Relaxed surfaces of BaRh2Se4 (P21/m)

Miller indices refer to the conventional cell with roughly a = 6.3 Å, b = 7.3 Å, c = 7.8 Å, beta = 105.7°. A slab's termination, or an adsorbate's site, needn't be the most stable one. Unless it was free, the lattice is the bulk crystal's, which may come from another functional.

A (001) slab (4 Ba, 8 Rh and 16 Se atoms), relaxed in r2SCAN:
28
Lattice="6.5663 0 0 0 7.552 0 0 0 30.0338" pbc="T T F"
Ba 1.06 1.888 8.37
Se 3.365 1.888 10.134
Se 3.223 5.664 10.119
Se 6.482 3.865 10.194
Se 6.482 7.463 10.194
Rh 5.497 1.888 11.422
Rh 2.145 3.791 11.381
Rh 2.145 7.537 11.381
Rh 5.36 5.664 11.456
Se 1.017 5.664 12.646
Se 4.323 0.029 12.664
Se 1.109 1.888 12.665
Se 4.323 3.747 12.664
Ba 3.137 5.664 14.949
Ba 5.61 1.888 15.085
Se 1.163 1.888 17.388
Se 4.424 3.805 17.369
Se 1.071 5.664 17.369
Se 4.424 7.523 17.369
Rh 3.386 1.888 18.578
Rh 3.249 5.664 18.612
Rh 0.036 0.015 18.652
Rh 0.036 3.761 18.652
Se 2.264 0.089 19.84
Se 2.264 3.687 19.84
Se 5.524 1.888 19.914
Se 5.381 5.664 19.899
Ba 1.12 5.664 21.664

A (101) slab (6 Ba, 12 Rh and 24 Se atoms), relaxed in r2SCAN with the first 16 atoms held:
42
Lattice="7.552 0 0 0 11.3339 0 0 0 27.7746" pbc="T T F"
Ba 5.664 2.105 11.541
Se 5.664 5.247 12.067
Se 1.888 5.158 12.181
Rh 0 6.851 12.394
Rh 3.776 6.851 12.394
Se 5.664 8.545 12.607
Se 1.888 8.456 12.721
Ba 1.888 0.264 13.247
Se 3.783 2.679 14.209
Se 7.545 2.679 14.209
Rh 5.664 4.332 14.434
Rh 1.888 4.296 14.521
Se 0.007 5.949 14.745
Se 3.769 5.949 14.745
Ba 5.664 8.364 15.708
Se 5.664 0.172 16.234
Se 5.664 10.455 7.97
Se 1.888 10.424 8.099
Se 5.664 2.31 8.473
Rh 0.009 0.654 8.593
Rh 3.767 0.654 8.593
Ba 1.888 5.306 9.099
Se 1.888 2.153 9.348
Se 3.782 7.707 10.022
Se 7.546 7.707 10.022
Rh 5.664 9.377 10.275
Rh 1.888 9.342 10.402
Se 3.796 10.903 10.68
Se 7.532 10.903 10.68
Se 1.888 0.118 16.335
Rh 3.777 1.752 16.574
Rh 7.551 1.752 16.574
Se 5.664 3.48 16.786
Se 1.888 3.391 16.931
Ba 1.888 6.628 17.264
Se 3.83 8.852 18.355
Se 7.498 8.852 18.355
Rh 1.888 10.388 18.48
Rh 5.664 10.531 18.49
Se 0.082 0.69 18.946
Se 3.694 0.69 18.946
Ba 5.664 2.776 19.62
